Relaxed structures: Si0.90625Sn0.09375/Si on Si0.75Ge0.25(110)

Each layer is strained to the substrate's lattice, and an alloy is one quasirandom cell.

A superlattice of the two layers (Si122Sn6), relaxed in r2SCAN:
128
Lattice="7.7584 0 0 0 10.972 0 0 0 31.0139" pbc="T T T"
Si 1.94 4.125 0.969
Si 5.815 4.142 0.994
Si 0.013 5.481 0.994
Si 3.863 5.486 0.953
Si 1.941 9.587 0.979
Si 5.813 9.587 0.975
Si 0 10.944 1.002
Si 3.874 10.959 1.022
Si 5.816 8.119 2.81
Si 0.007 1.424 2.862
Si 3.867 1.425 2.91
Si 5.826 2.742 2.887
Si 1.927 2.776 2.894
Si 0.017 6.825 2.936
Si 3.853 6.822 2.88
Si 1.935 8.235 2.905
Si 3.89 5.349 4.718
Si 1.921 9.758 4.711
Si 0.087 0.191 4.837
Si 5.833 4.038 4.844
Si 3.793 0.148 4.875
Si 1.912 4.079 4.873
Si 7.73 5.455 4.882
Sn 5.84 9.624 4.858
Sn 3.96 6.728 6.833
Sn 1.831 8.361 6.811
Si 0.018 1.405 6.871
Si 3.858 1.399 6.879
Si 5.814 2.746 6.855
Si 1.939 2.776 6.876
Si 7.679 6.731 6.875
Si 5.941 8.236 6.971
Si 3.898 0.033 8.837
Si 1.918 4.084 8.837
Si 5.83 4.068 8.846
Si 0.001 5.443 8.84
Si 5.842 9.62 8.847
Si 7.749 0.055 8.851
Si 3.868 5.354 8.936
Si 1.931 9.717 8.936
Si 5.818 8.139 10.675
Si 3.882 1.425 10.757
Si 7.754 1.422 10.757
Si 1.919 2.748 10.76
Si 5.835 2.732 10.771
Si 0.013 6.834 10.758
Si 3.86 6.831 10.753
Si 1.935 8.243 10.767
Si 3.888 5.379 12.607
Si 1.927 9.73 12.6
Si 3.793 0.134 12.717
Si 0.09 0.159 12.707
Si 1.918 4.093 12.716
Si 5.831 4.067 12.696
Si 7.735 5.469 12.715
Sn 5.836 9.604 12.755
Si 0.025 1.415 14.715
Si 3.856 1.407 14.706
Si 5.816 2.749 14.691
Si 1.943 2.794 14.722
Sn 3.956 6.714 14.749
Si 7.684 6.718 14.726
Sn 1.831 8.354 14.714
Si 5.943 8.215 14.87
Si 3.906 0.039 16.66
Si 7.749 0.08 16.7
Si 5.837 4.037 16.702
Si 1.919 4.069 16.712
Si 7.749 5.433 16.69
Si 5.851 9.636 16.721
Si 3.884 5.332 16.849
Si 1.932 9.741 16.818
Si 3.897 1.375 18.608
Si 1.931 2.704 18.624
Si 5.832 2.724 18.647
Si 3.885 6.862 18.631
Si 7.757 6.863 18.582
Si 1.941 8.229 18.621
Si 5.823 8.232 18.617
Si 7.747 1.374 18.655
Si 1.945 4.121 20.517
Si 5.818 4.14 20.529
Si 0.007 5.49 20.512
Si 1.945 9.582 20.549
Si 5.817 9.588 20.542
Si 0.002 10.936 20.539
Si 3.88 10.952 20.518
Si 3.876 5.498 20.551
Si 0.001 1.37 22.436
Si 3.881 1.373 22.428
Si 1.94 2.736 22.431
Si 5.821 2.739 22.433
Si 0.004 6.857 22.439
Si 3.878 6.858 22.467
Si 1.942 8.218 22.464
Si 5.819 8.214 22.451
Si 1.939 4.11 24.351
Si 5.82 4.11 24.355
Si 0.001 5.473 24.352
Si 3.879 5.469 24.363
Si 1.939 9.607 24.362
Si 5.82 9.603 24.353
Si -0.001 10.968 24.356
Si 3.881 10.968 24.351
Si 0 1.375 26.269
Si 3.88 1.375 26.268
Si 1.939 2.734 26.266
Si 5.82 2.735 26.27
Si 0.001 6.855 26.267
Si 3.878 6.855 26.267
Si 1.94 8.221 26.268
Si 5.819 8.217 26.259
Si 1.938 4.108 28.184
Si 5.819 4.111 28.186
Si 0 5.476 28.187
Si 3.878 5.472 28.174
Si 1.938 9.608 28.173
Si 5.819 9.604 28.16
Si 3.881 10.966 28.183
Si 7.755 10.966 28.179
Si 3.883 1.364 30.11
Si 7.752 1.361 30.103
Si 1.937 2.717 30.095
Si 5.819 2.736 30.107
Si 3.879 6.868 30.067
Si 7.756 6.868 30.096
Si 1.939 8.225 30.074
Si 5.817 8.231 30.067
